Relaxed crystal structures

Ba2AuGe3 (Fmmm), relaxed in r2SCAN:
{"group": "Fmmm", "cell": {"a": 8.826, "b": 9.942, "c": 15.248}, "sites": [["Ba", "8f", 0.25, 0.25, 0.25], ["Ba", "8h", 0, 0.2469, 0], ["Au", "8i", 0, 0, 0.3336], ["Ge", "8i", 0, 0, 0.1644], ["Ge", "16n", 0.2482, 0, 0.0822]]}

Ba2AuSb (Fm-3m), relaxed in r2SCAN:
{"group": "Fm-3m", "cell": {"a": 8.268}, "sites": [["Ba", "8c", 0.25, 0.25, 0.25], ["Au", "4a", 0, 0, 0], ["Sb", "4b", 0.5, 0.5, 0.5]]}

Ba4Au3Tl (Im-3m), relaxed in PBE:
{"group": "Im-3m", "cell": {"a": 8.179}, "sites": [["Ba", "8c", 0.25, 0.25, 0.25], ["Au", "6b", 0, 0.5, 0.5], ["Tl", "2a", 0, 0, 0]]}

BaLaAuSn (F-43m), relaxed in PBE:
{"group": "F-43m", "cell": {"a": 8.023}, "sites": [["Ba", "4c", 0.25, 0.25, 0.25], ["La", "4d", 0.75, 0.75, 0.75], ["Au", "4a", 0, 0, 0], ["Sn", "4b", 0.5, 0.5, 0.5]]}

BaSrAuBi (F-43m), relaxed in r2SCAN:
{"group": "F-43m", "cell": {"a": 8.171}, "sites": [["Ba", "4c", 0.25, 0.25, 0.25], ["Sr", "4d", 0.75, 0.75, 0.75], ["Au", "4a", 0, 0, 0], ["Bi", "4b", 0.5, 0.5, 0.5]]}

Ba2SrAu2Pb (P-3m1), relaxed in PBE:
{"group": "P-3m1", "cell": {"a": 5.808, "c": 6.969}, "sites": [["Pb", "1a", 0, 0, 0], ["Sr", "1b", 0, 0, 0.5], ["Au", "2d", "1/3", "2/3", 0.3246], ["Ba", "2d", "1/3", "2/3", 0.8146]]}

Ba4AuPbBi (I212121), relaxed in PBE:
{"group": "I2_12_12_1", "cell": {"a": 10.599, "b": 10.579, "c": 10.648}, "sites": [["Ba", "8d", 0.0668, 0.073, 0.072], ["Ba", "8d", 0.315, 0.3206, 0.3258], ["Au", "4a", 0.3715, 0, 0.25], ["Bi", "4b", 0.25, 0.3667, 0], ["Pb", "4c", 0, 0.25, 0.382]]}

BaCaAuBi (P4/nmm), relaxed in r2SCAN:
{"group": "P4/nmm", "origin": 1, "cell": {"a": 5.605, "c": 7.982}, "sites": [["Ca", "2a", 0, 0, 0], ["Ba", "2b", 0, 0, 0.5], ["Au", "2c", 0, 0.5, 0.2258], ["Bi", "2c", 0, 0.5, 0.7865]]}

BaSrAuBi (P4/nmm), relaxed in r2SCAN:
{"group": "P4/nmm", "origin": 1, "cell": {"a": 5.762, "c": 8.167}, "sites": [["Sr", "2a", 0, 0, 0], ["Ba", "2b", 0, 0, 0.5], ["Au", "2c", 0, 0.5, 0.2396], ["Bi", "2c", 0, 0.5, 0.7685]]}

Ba2Ca3AuBi3 (P63/mcm), relaxed in PBE:
{"group": "P6_3/mcm", "cell": {"a": 9.64, "c": 7.903}, "sites": [["Ba", "4d", "1/3", "2/3", 0], ["Ca", "6g", 0.2486, 0, 0.25], ["Bi", "6g", 0.6161, 0, 0.25], ["Au", "2b", 0, 0, 0]]}

Ba2Ca3AuBi3 (P63/mcm), no spin, relaxed in r2SCAN:
{"group": "P6_3/mcm", "cell": {"a": 9.598, "c": 7.881}, "sites": [["Ba", "4d", "1/3", "2/3", 0], ["Ca", "6g", 0.2489, 0, 0.25], ["Bi", "6g", 0.6181, 0, 0.25], ["Au", "2b", 0, 0, 0]]}

Ba2Ca3AuSb3 (P63/mcm), no spin, relaxed in r2SCAN:
{"group": "P6_3/mcm", "cell": {"a": 9.424, "c": 7.892}, "sites": [["Ba", "4d", "1/3", "2/3", 0], ["Ca", "6g", 0.2519, 0, 0.25], ["Sb", "6g", 0.6175, 0, 0.25], ["Au", "2b", 0, 0, 0]]}
